Relaxed structures: Fm-3m Rh(110) on P21/c Sr2B2O5(001)

4 cells of Rh(110) on 1 of Sr2B2O5(001), with [1-10] along [010]; the film is strained by +1.8% and −0.6% in the plane and −0.3% along its normal. The learned potential PET-MAD placed the film on the substrate, for up to three pairs of terminations. DFT then relaxed up to 6 Å on each side of the interface, with the rest of the substrate held and the rest of the film rigid, and the same atoms of each slab alone.

The interface (B16O40Rh36Sr16), relaxed in r2SCAN+rVV10:
108
Lattice="5.3353 0 0 0 7.7226 0 0 0 48" pbc="T T F"
O 4.655 6.994 6.943
Sr 3.099 1.355 7.206
O 1.507 3.147 7.226
O 4.436 3.324 7.401
Sr 2.914 5.225 7.458
B 0.358 3.571 7.79
B 0.14 7.442 7.913
O 1.495 7.328 8.034
O 4.725 0.465 8.92
O 0.604 4.434 8.941
O 3.778 5.241 9.774
B 5.131 5.141 9.893
B 4.945 1.266 10.064
Sr 2.409 7.31 10.487
O 0.817 1.459 10.634
O 3.793 1.725 10.626
Sr 2.191 3.531 10.827
O 0.537 5.647 10.92
O 3.176 7.284 12.844
Sr 4.854 1.72 12.936
O 3.486 3.795 13.091
O 1.132 3.505 13.168
Sr 5.094 5.646 13.271
B 2.296 3.959 13.708
B 2.42 0.102 13.84
O 1.073 0.01 13.978
O 3.22 0.867 14.762
O 2.116 4.722 14.894
O 4.263 5.579 15.678
B 2.916 5.487 15.816
B 3.039 1.631 15.948
Sr 0.241 7.666 16.385
O 4.203 2.085 16.488
O 1.849 1.794 16.565
Sr 0.482 3.87 16.72
O 2.16 6.029 16.812
O 4.827 7.639 18.746
Sr 3.149 2.075 18.837
O 4.517 4.151 18.992
O 1.536 3.86 19.069
Sr 2.909 6.001 19.173
B 0.372 4.314 19.609
B 0.248 0.458 19.741
O 1.595 0.366 19.879
O 4.783 1.223 20.664
O 0.552 5.078 20.795
O 3.74 5.935 21.58
B 5.088 5.843 21.718
B 4.964 1.986 21.85
Sr 2.426 0.299 22.286
O 3.8 2.441 22.39
O 0.819 2.15 22.467
Sr 2.186 4.225 22.622
O 0.508 6.384 22.713
O 3.157 0.323 24.69
Sr 4.844 2.422 24.741
O 1.136 4.199 24.913
O 3.495 4.509 24.865
Sr 5.097 6.373 25.085
B 2.293 4.653 25.462
B 2.398 0.855 25.692
O 1.054 0.738 25.833
O 3.188 1.639 26.61
O 2.09 5.408 26.636
O 4.186 6.328 27.471
B 2.846 6.199 27.562
B 2.989 2.361 27.82
Sr 0.176 0.68 28.27
O 1.767 2.555 28.35
O 4.158 2.786 28.37
Sr 0.416 4.632 28.445
O 1.999 6.749 28.47
Rh 1.708 2.694 30.576
Rh 4.33 2.712 30.567
Rh 1.768 6.593 30.59
Rh 4.365 6.57 30.641
Rh 0.374 0.785 31.816
Rh 0.381 4.644 31.813
Rh 3.041 4.633 31.837
Rh 3.043 0.783 31.859
Rh 1.706 2.712 33.135
Rh 4.38 2.714 33.115
Rh 1.706 6.57 33.141
Rh 4.382 6.571 33.167
Rh 0.378 0.786 34.508
Rh 3.045 0.786 34.517
Rh 0.378 4.638 34.51
Rh 3.044 4.636 34.512
Rh 1.711 2.711 35.843
Rh 4.379 2.711 35.843
Rh 1.711 6.572 35.843
Rh 4.379 6.572 35.843
Rh 0.378 0.78 37.131
Rh 3.046 0.78 37.131
Rh 0.378 4.641 37.131
Rh 3.046 4.641 37.131
Rh 1.714 2.713 38.495
Rh 4.381 2.713 38.495
Rh 1.714 6.574 38.495
Rh 4.381 6.574 38.495
Rh 0.38 0.78 39.852
Rh 3.047 0.78 39.852
Rh 0.38 4.641 39.852
Rh 3.047 4.641 39.852
Rh 1.718 2.708 41.039
Rh 4.385 2.708 41.039
Rh 1.718 6.569 41.039
Rh 4.385 6.569 41.039

The strained slab of Fm-3m Rh(110) alone (Rh36), relaxed in r2SCAN+rVV10:
36
Lattice="5.3353 0 0 0 7.7226 0 0 0 24" pbc="T T F"
Rh 1.72 2.702 6.796
Rh 4.388 2.702 6.796
Rh 1.72 6.563 6.796
Rh 4.388 6.563 6.796
Rh 0.386 0.771 7.994
Rh 3.054 0.771 7.994
Rh 0.386 4.633 7.994
Rh 3.054 4.633 7.994
Rh 1.72 2.703 9.341
Rh 4.388 2.703 9.341
Rh 1.72 6.564 9.341
Rh 4.388 6.564 9.341
Rh 0.386 0.772 10.688
Rh 3.054 0.772 10.688
Rh 0.386 4.633 10.688
Rh 3.054 4.633 10.688
Rh 1.719 2.702 12.011
Rh 4.387 2.702 12.011
Rh 1.719 6.564 12.011
Rh 4.387 6.564 12.011
Rh 0.386 0.771 13.299
Rh 3.054 0.771 13.299
Rh 0.386 4.633 13.299
Rh 3.054 4.633 13.299
Rh 1.722 2.704 14.663
Rh 4.389 2.704 14.663
Rh 1.722 6.565 14.663
Rh 4.389 6.565 14.663
Rh 0.388 0.771 16.02
Rh 3.055 0.771 16.02
Rh 0.388 4.633 16.02
Rh 3.055 4.633 16.02
Rh 1.726 2.7 17.207
Rh 4.393 2.7 17.207
Rh 1.726 6.561 17.207
Rh 4.393 6.561 17.207
